Relaxed structures: amorphous SiO2/HfO2 with an oxide layer of 50% Ba and 50% Eu

Each slab has the added oxide between SiO2 below and HfO2 above. Learned potentials melted, quenched and relaxed it. DFT then relaxed only its middle, for up to 12 steps.

A slab (Ba4Eu4Hf24O106Si24), relaxed in r2SCAN:
162
Lattice="10.5 0 0 0 10.5 0 0 0 30" pbc="T T F"
O 0.076 7.246 5.36
O 2.615 6.814 5.536
O 3.907 4.44 5.941
O 7.717 6.801 5.889
O 5.443 2.107 6.027
O 1.752 9.341 6.002
O 6.523 4.466 6.078
Si 1.427 7.761 6.112
O 3.986 0.092 6.186
O 5.176 6.732 6.178
Si 9.23 7.217 6.289
Si 3.738 6.014 6.369
O 6.92 10.473 6.372
Si 5.208 3.607 6.504
O 9.103 8.836 6.475
Si 6.545 5.991 6.645
Si 5.449 0.635 6.706
Si 2.524 10.424 6.934
Si 8.323 10.082 7.143
O 1.488 1.186 7.16
O 9.348 0.839 7.345
O 9.539 5.99 7.333
O 10.342 3.313 7.374
O 1.266 7.563 7.728
Si 0.108 1.765 7.854
O 3.376 6.123 7.954
O 5.057 3.62 8.12
Si 10.142 4.735 8.154
O 5.37 0.556 8.325
O 6.45 5.825 8.296
O 2.964 9.984 8.453
O 7.96 9.428 8.569
Si 2.001 6.512 8.725
O 1.083 5.178 8.765
Si 5.653 4.68 9.183
Si 4.172 0.146 9.331
O 9.186 4.272 9.359
O 0.409 1.555 9.461
O 6.698 3.764 10.035
O 3.723 1.554 10.07
O 2.2 7.203 10.175
Si 8.07 9.511 10.154
O 4.717 5.474 10.253
O 9.518 10.079 10.366
O 4.637 9.638 10.503
Si 0.329 0.414 10.644
Si 8.217 3.836 10.554
O 1.417 9.705 10.683
O 7.027 0.023 10.809
O 8.005 8.118 11.003
Si 1.405 8.154 11.26
O 8.655 2.533 11.377
O 10.455 7.31 11.351
Si 3.92 2.021 11.636
O 8.356 5.053 11.594
Si 5.703 10.163 11.661
O 4.342 3.587 11.871
Si 4.598 5.186 11.854
O 0.09 1.113 12.087
O 5.145 1.108 12.205
Si 9.087 7.726 12.152
O 2.618 1.796 12.512
O 5.935 5.638 12.646
Si 9.243 1.79 12.732
Ba 1.308 3.898 12.743
O 3.377 5.905 12.654
O 1.895 8.303 12.779
Si 7.52 5.356 12.943
O 5.783 9.188 12.886
O 9.61 8.821 13.238
O 8.318 6.755 13.266
O 8.143 0.998 13.572
O 9.825 2.79 13.909
O 7.506 4.197 14.026
Ba 3.506 10.176 13.99
Si 3.072 6.226 14.303
O 1.433 6.251 14.454
Hf 0.584 8.175 14.472
Ba 7.394 9.183 14.758
O 3.549 4.832 15.015
O 3.743 7.509 14.981
Hf 8.253 2.332 15.332
O 1.25 9.757 15.274
O 6.285 2.134 15.495
Eu 5.706 4.426 15.452
O 3.35 1.537 16.011
O 6.425 6.513 16.025
O 9.962 7.64 16.115
O 5.306 9.875 16.349
O 8.604 0.66 16.46
O 8.318 3.903 16.536
Hf 5.094 1.284 16.941
Eu 8.361 5.994 17.066
Eu 4.713 7.816 17.07
Eu 1.909 0.307 17.187
Ba 2.199 4.056 17.307
O 5.009 3.537 17.399
O 2.5 8.52 17.427
Hf 0.684 7.987 17.859
O 10.415 9.754 18.234
O 0.878 1.967 18.294
O 10.411 6.104 18.254
Hf 8.485 10.344 18.265
O 6.737 0.973 18.446
O 3.758 0.772 18.489
O 3.692 6.016 18.476
O 6.659 6.006 18.632
O 7.768 8.58 18.824
Hf 5.161 4.587 19.107
O 4.969 8.162 19.637
O 3.6 3.421 19.726
O 1.362 7.687 19.75
O 6.627 3.542 19.919
O 10.42 3.92 20.022
O 8.854 0.965 20.133
Hf 0.142 2.036 20.087
Hf 6.78 7.26 20.123
Hf 3.51 1.587 20.246
Hf 0.071 5.916 20.234
Hf 3.312 7.07 20.169
Hf 6.922 1.748 20.263
O 8.642 6.206 20.733
O 5.269 0.807 20.824
O 1.706 0.909 20.758
O 5.155 5.899 20.786
O 1.967 5.602 20.867
O 0.001 1.923 22.411
O 3.492 1.922 22.411
O 6.998 1.918 22.409
O 0.005 7.17 22.392
O 3.488 7.171 22.393
O 6.998 7.164 22.39
O 0 4.641 22.604
O 3.5 4.641 22.604
O 6.999 4.636 22.595
O 0.003 9.895 22.594
O 3.498 9.895 22.594
O 7 9.891 22.587
Hf 1.75 0.514 22.891
Hf 5.25 0.508 22.886
Hf 8.751 0.508 22.887
Hf 1.749 5.758 22.883
Hf 5.25 5.752 22.878
Hf 8.75 5.752 22.878
Hf -0.001 3.171 23.998
Hf 3.499 3.172 23.997
Hf 7 3.169 23.994
Hf 0.002 8.418 23.979
Hf 3.498 8.42 23.979
Hf 7 8.417 23.974
O 5.248 7.124 24.344
O 8.751 7.121 24.346
O 1.749 1.876 24.374
O 5.25 1.873 24.364
O 8.749 1.871 24.366
O 1.75 4.32 24.417
O 5.253 4.318 24.416
O 8.746 4.316 24.416
O 1.748 7.125 24.357
O 1.75 9.568 24.41
O 5.252 9.564 24.405
O 8.748 9.561 24.404

A slab (Ba4Eu4Hf24O106Si24), relaxed in r2SCAN:
162
Lattice="10.5 0 0 0 10.5 0 0 0 30" pbc="T T F"
O 3.533 9.895 5.432
O 1.272 0.677 5.521
O 3.287 2.171 5.488
O 3.229 7.18 5.781
O 9.991 2.781 5.875
Si 2.821 0.724 6.035
O 2.45 4.68 5.998
O 9.232 0.253 6.224
O 5.011 3.895 6.175
Si 0.002 1.269 6.282
O 7.404 2.807 6.331
Si 3.462 3.5 6.394
Si 3.416 8.642 6.462
Si 2.376 6.126 6.692
Si 8.826 3.444 6.802
O 8.62 5.064 6.901
O 0.836 6.633 6.854
Si 6.089 3.212 7.179
O 1.993 8.897 7.258
O 7.237 9.408 7.349
O 4.726 8.61 7.395
Si 8.752 9.887 7.523
O 3.221 0.674 7.641
O 6.768 6.92 7.595
O 9.786 8.64 7.696
O 0.48 1.343 7.841
Si 0.744 7.982 7.785
O 5.498 1.942 8.001
O 3.233 3.182 7.994
Si 7.53 5.58 8.017
Si 6.188 8.374 8.013
O 6.457 4.384 8.23
O 3.021 6.167 8.207
O 9.069 2.975 8.344
Si 3.953 1.817 8.543
O 8.807 0.345 8.842
Si 9.789 1.639 8.901
Ba 1.147 4.478 9.288
O 0.971 7.693 9.38
O 8.167 5.57 9.52
O 6.161 8.639 9.608
O 3.892 1.997 10.117
O 10.291 1.852 10.386
O 6.938 3.233 10.574
O 6.557 0.479 10.711
O 5.883 5.726 10.749
Si 7.294 4.863 10.756
Si 1.571 7.207 10.863
O 3.253 6.903 11.019
Si 5.91 9.493 10.971
O 0.873 5.83 11.226
Si 6.708 1.906 11.508
Si 4.467 5.934 11.508
Si 3.93 2.739 11.582
O 3.888 4.382 11.626
O 4.447 9.554 11.56
Ba 9.67 10.134 11.61
O 1.321 8.493 11.834
O 8.174 4.949 12.073
O 6.859 8.699 12.121
O 2.527 2.191 12.157
O 5.288 2.202 12.301
O 7.979 1.657 12.468
O 4.954 6.806 12.886
Eu 3.108 8.836 13.146
Eu 9.148 3.353 13.175
Si 6.173 7.883 13.377
Si 2.026 1.805 13.654
O 0.441 2.089 13.85
O 2.253 0.232 13.994
O 7.198 7.033 14.275
O 5.369 8.905 14.399
O 2.962 2.81 14.537
O 2.675 7.241 14.839
O 7.825 3.3 14.861
O 0.126 8.029 15.241
O 8.37 9.729 15.499
O 5.221 3.24 15.799
Ba 0.267 0.201 15.94
Ba 4.895 6.407 15.927
Si 1.487 7.459 15.898
Eu 8.571 7.569 15.859
Si 3.579 3.064 16.004
Si 6.849 3.333 16.106
Eu 6.43 10.252 16.1
O 3.125 4.532 16.546
O 3.013 1.852 16.921
O 7.118 4.803 16.85
O 1.098 6.238 16.944
O 1.995 8.694 16.879
O 7.084 1.978 17.023
O 6.758 8.275 17.132
Hf 2.093 5.055 18.216
O 0.994 3.322 18.412
O 8.818 6.988 18.526
O 1.024 0.095 18.574
O 6.287 10.459 18.584
O 8.841 3.372 18.7
O 3.228 6.908 18.697
O 3.568 10.437 18.713
O 8.742 10.404 18.742
Hf 7.664 5.127 18.763
Hf 2.297 8.897 18.798
Hf 2.325 1.751 18.862
O 3.443 3.528 18.898
Hf 7.39 8.692 19.01
Hf 7.469 1.72 19.055
O 6.241 6.468 19.218
O 6.402 3.679 19.273
O 0.757 5.388 19.877
O 0.701 8.532 19.991
Hf 10.244 3.457 20.096
Hf 9.988 6.933 20.231
Hf 4.614 6.995 20.216
Hf 4.908 10.432 20.197
Hf 10.165 10.495 20.15
Hf 4.767 3.334 20.301
O 0.804 1.744 20.394
O 5.938 8.682 20.371
O 6.021 1.599 20.466
O 8.756 5.211 20.643
O 3.514 1.647 20.65
O 8.809 1.67 20.665
O 8.739 8.637 20.689
O 3.451 8.714 20.653
O 3.911 5.19 20.767
O 4.72 3.435 22.324
O 9.972 3.429 22.34
O 4.721 6.936 22.32
O 9.972 6.931 22.341
O 4.719 10.437 22.323
O 9.97 10.428 22.338
O 2.194 3.435 22.522
O 7.446 3.437 22.529
O 2.192 6.934 22.517
O 7.448 6.939 22.529
O 2.192 10.431 22.519
O 7.444 10.441 22.53
Hf 3.311 1.684 22.805
Hf 8.562 1.687 22.824
Hf 3.31 5.186 22.804
Hf 8.563 5.187 22.825
Hf 3.31 8.684 22.802
Hf 8.562 8.69 22.823
Hf 0.732 3.431 23.919
Hf 5.972 3.438 23.912
Hf 0.73 6.932 23.919
Hf 5.972 6.939 23.909
Hf 0.73 10.43 23.917
Hf 5.971 10.44 23.912
O 1.882 1.681 24.337
O 4.681 1.691 24.28
O 7.122 1.691 24.347
O 9.94 1.681 24.293
O 1.878 5.185 24.337
O 4.679 5.191 24.279
O 7.12 5.189 24.341
O 9.935 5.18 24.297
O 1.879 8.679 24.337
O 4.68 8.689 24.276
O 7.12 8.69 24.343
O 9.935 8.688 24.296

A slab (Ba4Eu4Hf24O106Si24), relaxed in r2SCAN:
162
Lattice="10.5 0 0 0 10.5 0 0 0 29" pbc="T T F"
O 6.418 1.572 5.023
O 6.151 4.342 5.049
O 4.098 6.416 5.024
O 1.29 6.825 5.069
O 8.534 3.008 5.196
O 9.166 7.465 5.169
O 7.341 9.453 5.33
O 0.769 2.7 5.595
Si 6.956 3.012 5.593
O 6.619 6.899 5.601
O 4.811 10.078 5.588
O 10.021 4.987 5.658
Si 5.498 5.743 5.657
Si 6.309 0.128 5.783
Si 10.364 6.546 5.799
Si 2.75 7.057 5.763
Si 7.791 7.989 5.883
Si 9.867 3.431 6.004
O 2.774 8.665 5.994
O 2.642 0.963 6.053
Si 3.431 10.082 6.417
Si 2.055 2.389 6.551
O 3.116 3.634 6.572
O 6.863 2.955 7.226
O 5.06 5.32 7.163
O 2.64 6.227 7.157
O 6.517 0.387 7.368
O 10.346 6.828 7.41
Si 3.524 4.917 7.516
O 8.091 8.083 7.491
O 9.66 3.035 7.579
O 3.594 10.123 8.024
O 1.585 2.335 8.11
Si 6.589 1.735 8.253
Si 9.029 7.041 8.33
O 8.13 5.674 8.504
Si 0.091 2.323 8.772
O 5.143 1.842 8.976
O 3.566 4.457 9.05
O 10.297 0.69 9.299
O 7.705 1.714 9.421
O 9.482 8.281 9.374
O 1.91 8.664 9.386
Si 3.348 9.473 9.472
O 0.164 3.427 9.96
O 6.188 4.444 9.972
O 4.314 8.247 9.971
Si 7.49 5.425 10.051
Si 9.758 9.761 10.064
Si 4.577 4.376 10.315
O 0.53 6.29 10.371
O 3.606 0.274 10.478
Si 4.716 1.479 10.502
Si 1.222 7.778 10.603
O 7.006 6.82 10.781
Si 10.418 4.774 10.922
O 8.786 4.936 10.868
O 8.475 10.255 10.94
Si 7.678 1.198 10.984
O 4.301 2.955 11.106
O 4.193 5.698 11.15
O 0.301 9.053 11.194
O 6.06 0.976 11.323
Si 4.016 7.301 11.29
O 2.443 7.562 11.686
O 8.332 2.174 12.038
O 0.41 4.409 12.359
Si 6.616 7.042 12.385
O 5.085 7.75 12.407
O 6.596 5.632 13.184
Eu 10.304 2.439 13.289
O 7.504 8.068 13.264
O 1.619 1.263 13.628
Ba 9.899 9.003 13.639
Ba 6.756 3.053 14.081
O 9.309 0.733 14.437
Si 2.376 0.917 14.991
O 3.799 1.818 15.044
O 9.732 6.706 15.008
Ba 5.407 10.01 14.963
O 9.504 3.481 15.126
O 2.777 9.852 15.131
Eu 7.301 6.545 15.172
O 5.771 4.718 16.02
Hf 10.087 5.168 16.118
O 6.904 1.373 16.205
Eu 3.694 3.671 16.183
O 1.51 1.427 16.308
O 6.547 8.214 16.285
Eu 9.266 1.52 16.413
O 1.656 4.896 16.369
O 8.201 5.393 16.789
Ba 1.471 8.37 16.993
O 10.374 0.027 17.894
O 0.021 6.241 17.943
O 7.911 2.97 17.971
O 5.271 3.072 17.997
Hf 6.712 4.672 17.963
O 5.245 10.203 18.005
O 0.074 3.121 18.093
O 2.676 3.174 18.131
O 7.801 10.138 18.102
Hf 6.666 1.329 18.234
Hf 6.478 8.53 18.211
O 5.826 6.538 18.259
O 2.845 6.599 18.307
Hf 1.465 1.337 18.425
Hf 1.582 4.925 18.52
O 2.485 10.026 18.487
O 8.112 8.068 19.339
O 8.211 4.964 19.505
Hf 9.312 10.094 19.539
Hf 9.233 3.131 19.597
Hf 4.313 6.404 19.617
Hf 9.44 6.605 19.642
Hf 4.041 10.29 19.639
Hf 4.075 3.101 19.677
O 8.182 1.364 19.775
O 2.906 1.473 19.933
O 5.436 1.357 20.036
O 5.517 4.725 20.007
O 2.997 4.807 20.008
O 5.053 8.389 19.952
O 0.192 1.308 20.079
O 0.234 4.846 20.116
O 0.064 8.359 20.07
O 4.259 3.088 21.722
O 9.509 3.088 21.725
O 4.259 6.59 21.722
O 9.509 6.589 21.724
O 4.26 10.088 21.721
O 9.509 10.086 21.724
O 1.537 3.085 21.924
O 6.788 3.087 21.92
O 1.537 6.584 21.922
O 6.788 6.586 21.919
O 1.538 10.085 21.921
O 6.787 10.087 21.918
Hf 0.426 1.333 22.209
Hf 5.677 1.338 22.206
Hf 0.425 4.834 22.21
Hf 5.676 4.838 22.205
Hf 0.425 8.334 22.209
Hf 5.675 8.337 22.204
Hf 3.012 3.084 23.309
Hf 8.262 3.086 23.309
Hf 3.013 6.584 23.309
Hf 8.262 6.586 23.309
Hf 3.014 10.083 23.308
Hf 8.261 10.086 23.308
O 1.868 1.333 23.734
O 4.31 1.336 23.678
O 7.117 1.337 23.731
O 9.558 1.335 23.682
O 1.867 4.835 23.737
O 4.308 4.836 23.677
O 7.117 4.838 23.733
O 9.558 4.838 23.683
O 1.869 8.334 23.734
O 4.309 8.337 23.68
O 7.117 8.337 23.731
O 9.558 8.337 23.684

A slab (Ba4Eu4Hf24O106Si24), relaxed in r2SCAN:
162
Lattice="10.5 0 0 0 10.5 0 0 0 29" pbc="T T F"
O 2.559 4.74 5.01
O 4.433 6.752 5.023
O 5.259 4.156 5.079
O 10.474 4.151 5.346
Si 4.066 5.213 5.457
O 2.59 8.597 5.456
O 5.133 9.379 5.519
O 5.955 1.586 5.564
O 10.284 9.016 5.734
O 7.864 3.404 5.757
Si 6.244 3.152 5.943
Si 4.122 8.143 5.862
Si 1.242 4.993 5.961
O 0.971 6.608 5.992
O 7.634 10.082 6.02
Si 6.064 0.06 6.178
Si 1.165 8.214 6.164
Si 9.262 3.897 6.421
Si 8.955 9.348 6.66
O 3.843 5.244 7.056
O 9.126 5.378 7.063
O 8.441 7.936 7.233
O 5.896 3.523 7.489
O 1.379 4.453 7.513
O 4.256 7.725 7.46
O 9.848 2.943 7.636
O 5.434 0.229 7.677
O 1.408 8.662 7.697
O 6.817 6.023 7.837
Si 8.358 6.497 7.913
O 9.446 10.3 7.874
Si 3.867 6.323 8.25
Si 0.545 3.571 8.61
Si 6.134 4.733 8.551
O 7.509 1.389 8.95
Si 6.256 0.327 9.048
Si 8.573 0.151 9.156
O 2.66 6.938 9.199
Si 1.993 8.475 9.197
O 4.864 5.547 9.264
O 7.31 9.546 9.272
O 1.179 2.32 9.396
O 8.799 6.524 9.495
O 3.109 9.616 9.521
O 0.141 4.704 9.661
O 6.87 4.075 9.812
O 0.746 8.699 10.225
O 5.343 0.357 10.324
O 9.444 0.213 10.453
Si 9.693 5.627 10.566
Si 3.775 0.032 10.725
O 3.247 1.572 10.745
Si 1.666 1.91 10.93
Ba 6.058 7.742 11.16
Si 0.073 9.815 11.222
Si 7.224 3.982 11.428
O 8.789 4.553 11.402
O 1.188 0.44 11.486
O 10.462 6.514 11.63
O 1.271 3.014 11.976
O 3.932 9.655 12.016
O 7.322 2.514 12.084
O 6.346 5.066 12.221
O 9.816 9.338 12.528
O 2.163 7.252 12.963
O 7.825 7.648 13.026
Si 0.73 6.581 13.126
Ba 3.514 4.548 13.192
Eu 9.947 3.448 13.305
O 5.17 7.164 13.336
Hf 6.282 1.348 13.6
O 0.821 5.073 13.665
Si 9.04 8.462 13.728
O 4.763 2.371 13.832
Eu 3.671 8.601 13.966
Hf 6.663 6.098 14.106
O 10.266 7.442 14.133
O 8.409 4.81 14.3
O 5.599 10.201 14.481
O 7.556 1.595 15.047
O 8.668 9.322 15.019
O 5.354 5.089 15.165
O 10.412 2.728 15.304
O 2.833 4.096 15.585
O 7.675 6.653 15.828
O 2.681 9.508 15.841
Si 8.546 5.274 15.918
O 3.648 7.172 15.956
Ba 3.693 1.446 16.106
O 10.072 5.525 16.417
Hf 8.838 2.318 16.5
Eu 6.902 10.068 16.469
Hf 1.077 4.031 16.638
O 7.851 4.052 16.725
Hf 4.135 5.298 16.718
Ba 10.385 8.144 16.918
Si 3.371 8.486 16.911
O 4.828 9.102 17.4
O 8.802 0.6 17.537
O 5.934 1.358 17.544
O 2.087 2.606 17.605
O 2.176 5.432 17.641
O 10.032 3.157 17.838
O 5.26 6.585 18.056
O 2.319 8.082 18.093
O 4.747 3.97 18.263
O 2.119 0.201 18.786
O 7.276 9.332 18.793
Hf 5.717 2.26 19.218
Hf 5.593 8.302 19.215
O 10.391 9.276 19.324
Hf 1.898 2.033 19.428
Hf 8.874 10.462 19.492
O 6.97 3.855 19.632
Hf 5.639 5.335 19.61
Hf 1.962 5.63 19.619
Eu 9.231 3.584 19.849
O 1.029 3.933 19.789
Hf 1.947 9.112 19.831
O 7.432 1.42 20.096
O 10.48 1.501 20.119
O 3.865 1.915 20.071
O 6.88 6.83 20.083
O 0.598 6.873 20.102
O 3.94 8.906 20.067
O 3.816 6.176 20.18
O 2.035 0.031 21.745
O 5.533 0.031 21.745
O 9.036 0.031 21.745
O 2.033 5.282 21.743
O 5.534 5.282 21.744
O 9.036 5.282 21.742
O 2.034 2.556 21.937
O 5.534 2.557 21.939
O 9.032 2.557 21.937
O 2.033 7.808 21.935
O 5.534 7.808 21.938
O 9.034 7.808 21.937
Hf 0.282 1.442 22.227
Hf 3.784 1.442 22.228
Hf 7.283 1.442 22.228
Hf 0.283 6.692 22.226
Hf 3.783 6.693 22.226
Hf 7.283 6.693 22.226
Hf 2.034 4.028 23.326
Hf 5.534 4.029 23.327
Hf 9.034 4.029 23.326
Hf 2.034 9.278 23.327
Hf 5.535 9.278 23.328
Hf 9.035 9.278 23.328
O 0.285 0.072 23.702
O 3.784 0.072 23.703
O 7.284 0.071 23.702
O 0.283 2.881 23.75
O 0.283 5.322 23.7
O 3.783 5.322 23.7
O 7.286 5.322 23.7
O 3.784 2.881 23.753
O 7.283 2.88 23.755
O 0.284 8.13 23.751
O 3.783 8.13 23.752
O 7.284 8.13 23.754

A slab (Ba4Eu4Hf24O106Si24), relaxed in r2SCAN:
162
Lattice="10.5 0 0 0 10.5 0 0 0 30" pbc="T T F"
O 8.712 0.802 5.492
O 0.924 1.578 5.607
O 3.072 6.178 5.648
O 3.571 0.845 5.66
O 9.361 3.34 5.734
O 2.744 3.464 5.748
O 8.337 8.736 5.934
O 6.132 10.405 5.891
Si 9.87 1.815 6.072
O 0.664 5.128 6.056
O 8.807 6.131 6.144
O 4.128 8.732 6.118
Si 2.43 1.911 6.176
Si 7.721 10.218 6.236
Si 2.249 4.91 6.297
Si 4.583 10.281 6.417
Si 9.651 4.77 6.478
Si 3.612 7.319 6.705
Si 8.448 7.494 6.974
O 4.711 6.505 7.583
O 9.931 1.533 7.676
O 7.008 7.413 7.668
O 2.352 7.602 7.714
O 2.51 1.845 7.803
O 7.852 10.403 7.848
O 2.392 4.998 7.921
O 4.439 0.126 8.02
O 9.295 4.494 8.051
O 7.606 2.42 8.345
O 9.434 7.773 8.252
O 6.715 4.896 8.432
Si 6.062 6.389 8.443
Si 8.604 1.15 8.529
Si 3.667 1.329 8.822
Si 7.96 3.932 8.803
Si 2.115 6.365 8.753
O 4.771 2.489 9.198
O 0.651 6.521 9.345
Si 10.121 7.702 9.716
O 3.035 0.46 10.027
O 9.024 0.816 10.022
O 3.04 6.435 10.124
O 6.159 6.587 10.077
O 0.091 9.212 10.163
O 7.919 4.299 10.396
Si 4.844 2.726 10.834
Ba 6.654 9.663 10.899
O 5.347 4.24 11.034
Si 6.636 5.216 10.972
O 9.269 7.16 10.991
Si 10.06 0.007 11.061
O 0.869 0.969 11.424
O 3.313 2.479 11.444
Si 2.521 1.03 11.469
O 5.831 1.628 11.467
Si 2.759 6.581 11.76
O 1.157 6.626 11.98
O 3.419 7.984 12.3
O 9.091 10.231 12.287
O 7.021 5.761 12.425
Si 10.087 6.681 12.393
O 3.306 5.331 12.606
O 2.977 0.087 12.688
O 9.528 5.208 12.82
O 5.431 9.614 13.013
Si 3.864 9.267 13.26
Si 8.047 4.991 13.504
O 7.693 3.438 13.62
O 9.933 7.663 13.615
Eu 6.056 2.02 13.73
O 1.864 3.304 13.788
Si 3.082 4.316 13.909
O 4.525 3.523 14.223
Ba 0.3 1.5 14.362
Ba 7.914 8.926 14.537
O 3.469 9.121 14.816
O 7.898 5.873 14.852
O 2.999 5.28 15.253
O 6.716 0.849 15.423
Ba 1.102 7.066 15.521
O 10.136 9.619 15.745
O 9.332 2.574 16.207
Eu 4.517 4.18 16.509
O 6.765 7.592 16.593
O 4.067 2.01 16.806
O 9.809 5.225 16.755
Hf 7.856 5.866 16.847
Eu 4.041 10.191 16.762
O 1.857 0.457 16.997
O 6.696 4.307 17.027
Si 10.006 3.662 17.207
Eu 7.494 1.746 17.252
O 1.04 3.255 17.449
Hf 0.21 9.932 17.541
Hf 2.519 2.128 18.134
O 0.583 8.052 18.119
O 5.971 10.444 18.066
O 8.929 0.173 18.172
O 4.343 8.212 18.245
Hf 6.441 8.438 18.358
O 3.552 3.919 18.533
O 9.065 3.537 18.558
O 8.229 7.114 18.601
O 3.576 0.446 19.051
O 0.638 0.232 19.538
O 7.317 1.732 19.829
O 2.169 6.066 19.932
O 5.981 7.267 19.892
Hf 0.631 7.42 20.002
Hf 5.634 0.431 20.077
Hf 3.934 7.458 20.14
O 7.303 9.543 20.112
Hf 9.056 0.195 20.201
O 2.165 2.369 20.181
Hf 8.316 3.402 20.361
Hf 3.03 4.254 20.387
O 2.173 8.675 20.443
O 7.283 5.046 20.511
Hf 7.869 6.853 20.541
Hf 2.358 0.228 20.573
O 9.871 5.941 20.766
O 9.851 8.868 20.841
O 4.774 1.986 20.915
O 9.71 2.031 20.926
O 4.46 5.541 20.887
O 4.63 9.3 20.888
O 3.356 0.321 22.479
O 8.608 0.315 22.477
O 3.357 3.808 22.47
O 8.611 3.826 22.469
O 3.362 7.297 22.476
O 8.614 7.326 22.468
O 0.634 0.317 22.684
O 5.88 0.318 22.673
O 0.633 3.819 22.671
O 5.885 3.817 22.657
O 0.641 7.32 22.668
O 5.887 7.314 22.659
Hf 4.764 2.069 22.959
Hf 10.022 2.069 22.962
Hf 4.766 5.564 22.954
Hf 10.021 5.572 22.955
Hf 4.773 9.063 22.957
Hf 10.021 9.067 22.967
Hf 7.35 3.821 24.05
Hf 7.355 7.317 24.05
Hf 2.106 0.315 24.067
Hf 7.353 0.319 24.058
Hf 2.105 3.815 24.058
Hf 2.105 7.311 24.061
O 3.395 2.068 24.436
O 8.641 2.076 24.424
O 3.395 5.555 24.43
O 8.642 5.576 24.421
O 3.397 9.059 24.424
O 8.645 9.068 24.433
O 0.954 2.07 24.492
O 6.202 2.074 24.483
O 0.952 5.57 24.488
O 6.2 5.568 24.479
O 0.956 9.062 24.497
O 6.206 9.065 24.481

A slab (Ba4Eu4Hf24O106Si24), relaxed in r2SCAN:
162
Lattice="10.5 0 0 0 10.5 0 0 0 30" pbc="T T F"
O 4.519 5.859 5.403
O 6.736 7.377 5.542
O 4.384 8.617 5.505
O 4.951 3.143 5.738
O 5.227 0.574 5.94
O 8.844 5.83 5.881
Si 5.155 7.275 5.926
O 8.979 3.137 6.079
O 2.621 10.382 6.192
O 0.638 4.596 6.337
Si 4.517 4.554 6.394
Si 4.161 9.939 6.412
Si 8.043 7.101 6.477
O 9.036 8.365 6.539
O 8.569 0.456 6.586
O 1.422 2.11 6.647
Si 9.541 4.578 6.596
Si 5.426 1.963 6.755
Si 8.461 1.982 7.101
O 3.075 4.313 7.088
Si 1.598 0.597 7.228
Si 1.624 3.633 7.201
O 6.899 2.22 7.32
Si 9.264 9.726 7.376
O 0.322 10.137 7.42
O 5.689 4.797 7.501
O 5.017 7.252 7.553
O 7.51 6.721 7.975
O 4.508 1.939 8.109
O 4.37 9.854 8.051
O 9.303 4.631 8.23
Si 6.006 6.187 8.274
O 9.339 2.092 8.483
O 2.257 0.732 8.706
O 1.1 3.578 8.754
O 8.564 9.489 8.843
Si 3.866 0.668 8.892
Si 10.008 3.449 9.115
O 6.021 5.83 9.835
O 4.226 0.662 10.45
Si 8.534 9.957 10.416
O 9.937 0.262 10.639
O 9.553 3.681 10.61
O 7.372 0.424 10.897
Ba 6.673 2.817 10.861
O 1.817 10.462 11.358
Si 5.865 5.99 11.473
O 8.485 8.704 11.497
O 4.878 7.237 11.588
Si 3.345 0.147 11.739
Si 0.44 0.64 11.851
O 0.762 2.26 11.954
O 5.299 4.627 12.049
Si 10.049 3.376 12.177
O 7.263 6.488 12.187
O 2.394 6.894 12.408
O 3.832 9.284 12.355
Si 3.741 7.708 12.601
O 8.758 2.661 12.795
O 0.219 4.703 12.756
Si 7.849 7.889 12.789
O 3.526 1.249 12.891
O 6.088 1.671 13.177
O 10.352 0.155 13.253
Eu 8.029 0.584 13.33
Ba 2.976 4.033 13.371
Eu 0.532 6.728 13.592
O 6.818 8.805 13.663
O 9.076 7.678 13.835
Si 4.792 1.223 13.991
O 4.181 7.514 14.206
O 1.683 8.407 14.913
O 5.005 10.39 14.858
O 4.125 2.33 14.962
O 1.208 3.629 15.393
O 2.393 5.988 15.412
Si 2.944 7.561 15.409
O 8.587 0.504 15.502
Hf 5.709 8.575 15.518
Ba 0.946 0.704 15.623
O 10.35 6.022 15.76
Si 1.145 5.043 16.114
O 6.989 7.226 16.172
Eu 9.107 7.857 16.237
O 6.583 2.015 16.447
O 3.948 8.109 16.56
Si 7.547 0.734 16.702
Hf 4.649 2.202 16.889
O 4.249 4.104 16.924
O 6.723 9.788 16.936
O 10.39 9.432 17.191
O 3.575 0.572 17.521
O 1.307 5.009 17.715
Ba 7.13 4.642 17.854
O 8.107 0.808 18.214
O 5.222 2.805 18.823
O 8.661 8.209 18.802
O 1.78 2.774 18.944
O 9.046 3.072 18.863
Eu 3.363 4.388 18.893
O 1.926 8.23 18.875
Hf 3.399 9.742 18.952
O 5.33 8.905 19.125
Hf 0.08 9.302 19.124
Hf 0.192 4.139 19.244
Hf 7.263 9.689 19.157
O 9.392 5.667 19.278
O 1.529 0.11 19.573
O 3.87 6.282 19.853
O 6.795 6.139 20.013
O 9.331 10.472 20.171
O 3.833 0.654 20.339
O 1.455 5.244 20.343
O 6.799 0.651 20.413
Hf 8.64 1.847 20.376
Hf 8.605 6.971 20.455
Hf 2.019 7.084 20.533
Hf 5.338 7.407 20.527
Hf 2.026 1.753 20.578
Hf 5.362 2.012 20.605
O 0.072 7.984 20.842
O 0.072 2.795 20.97
O 3.572 3.128 21.036
O 7.156 8.478 20.997
O 7.09 3.097 21.056
O 3.534 8.461 21.058
O 1.829 7.147 22.642
O 5.322 7.142 22.647
O 8.821 7.144 22.643
O 1.832 1.891 22.667
O 5.325 1.889 22.669
O 8.819 1.889 22.669
O 1.831 9.674 22.841
O 5.334 9.672 22.844
O 8.829 9.672 22.841
O 1.829 4.417 22.852
O 5.324 4.415 22.863
O 8.825 4.414 22.858
Hf 0.08 8.557 23.121
Hf 3.581 8.555 23.122
Hf 7.079 8.554 23.125
Hf 0.077 3.303 23.15
Hf 3.576 3.299 23.155
Hf 7.074 3.301 23.156
Hf 1.832 0.633 24.245
Hf 5.332 0.633 24.248
Hf 8.829 0.633 24.247
Hf 1.828 5.895 24.231
Hf 5.325 5.895 24.238
Hf 8.826 5.895 24.233
O 0.079 1.928 24.62
O 3.578 1.927 24.629
O 7.074 1.929 24.63
O 0.076 7.187 24.593
O 3.574 7.187 24.6
O 7.074 7.188 24.601
O 0.079 4.748 24.668
O 3.573 4.745 24.675
O 7.077 4.748 24.673
O 0.081 9.985 24.659
O 3.582 9.983 24.659
O 7.083 9.984 24.664
